Relaxed point defects in MoRu3 (P-6m2)

Each is one defect in a periodic cell, named by the atoms that it adds and removes. Nearby atoms may have rearranged, and its site needn't be the most stable one. Unless it was free, the lattice is the bulk crystal's, which may come from another functional.

Ta in place of one Mo atom (Mo11Ru36Ta), relaxed in r2SCAN:
48
Lattice="8.1855 4.7259 0 -8.1855 4.7259 0 27.285 0 8.6983" pbc="T T T"
Ta 0 0 0
Mo -4.094 2.364 0
Mo -1.383 2.391 0.001
Mo 4.094 2.364 0
Mo -5.424 4.728 0.001
Mo -2.729 4.726 0
Mo 0 4.725 0
Mo 2.729 4.726 0
Mo -1.379 7.059 0.001
Ru 5.458 1.576 2.228
Ru 8.188 1.578 2.225
Ru 1.362 3.937 2.229
Ru 4.095 3.937 2.229
Ru 6.812 3.931 2.249
Ru 9.56 3.934 2.249
Ru 12.277 3.938 2.228
Ru 2.728 6.303 2.229
Ru 5.459 6.298 2.225
Ru 8.184 6.312 2.249
Ru 10.91 6.302 2.225
Ru 6.822 8.663 2.228
Ru 13.643 0.003 4.349
Ru 12.284 2.364 4.343
Ru 8.186 4.726 4.341
Ru 13.643 4.726 4.349
Ru 16.367 4.73 4.343
Ru 9.552 7.087 4.349
Ru 12.276 7.083 4.343
Ru 17.733 7.087 4.349
Ru 15.001 2.364 4.356
Ru 10.918 4.73 4.356
Ru 19.1 4.726 4.358
Ru 15.009 7.083 4.356
Ru 17.725 3.934 6.449
Ru 20.473 3.931 6.449
Ru 19.101 6.312 6.449
Ru 19.097 1.578 6.473
Ru 21.828 1.576 6.47
Ru 15.008 3.938 6.47
Ru 23.19 3.937 6.469
Ru 25.923 3.937 6.469
Ru 16.375 6.302 6.473
Ru 21.826 6.298 6.473
Ru 24.557 6.303 6.469
Ru 20.463 8.663 6.47
Mo 28.668 2.391 8.697
Mo 32.709 4.728 8.697
Mo 28.664 7.059 8.697

Ta in place of one Ru atom (Mo12Ru35Ta), relaxed in r2SCAN:
48
Lattice="8.1855 4.7259 0 -8.1855 4.7259 0 27.285 0 8.6983" pbc="T T T"
Mo -1.365 2.362 0
Mo 4.092 2.368 0.025
Mo -5.457 4.727 0
Mo 0.005 4.724 0.025
Mo 2.729 4.726 0
Mo 8.186 4.726 0.042
Mo -1.363 7.088 0
Mo 4.088 7.086 0.025
Ru 5.453 1.567 2.223
Ru 8.185 1.591 2.227
Ru 1.367 3.941 2.225
Ru 4.089 3.94 2.225
Ru 6.797 3.925 2.195
Ru 9.573 3.924 2.195
Ru 12.287 3.938 2.223
Ru 2.729 6.298 2.225
Ru 5.471 6.294 2.227
Ru 8.186 6.329 2.195
Ru 10.901 6.293 2.227
Ru 6.817 8.672 2.223
Ru 12.279 2.363 4.349
Ru 14.989 2.382 4.348
Ta 8.186 4.726 4.349
Ru 10.939 4.732 4.348
Ru 16.371 4.727 4.349
Ru 19.1 4.726 4.345
Ru 12.278 7.088 4.349
Ru 14.999 7.064 4.348
Ru 17.753 2.382 4.35
Ru 13.643 4.726 4.353
Ru 21.803 4.732 4.35
Ru 17.743 7.064 4.35
Ru 19.085 1.568 6.471
Ru 21.827 1.572 6.474
Ru 15.004 3.941 6.474
Ru 17.74 3.946 6.476
Ru 20.455 3.938 6.476
Ru 23.169 3.924 6.503
Ru 25.945 3.925 6.503
Ru 16.372 6.317 6.471
Ru 19.104 6.293 6.476
Ru 21.841 6.293 6.471
Ru 24.556 6.329 6.503
Ru 20.467 8.665 6.474
Mo 28.65 2.368 8.673
Mo 24.557 4.726 8.656
Mo 32.737 4.724 8.673
Mo 28.654 7.086 8.673
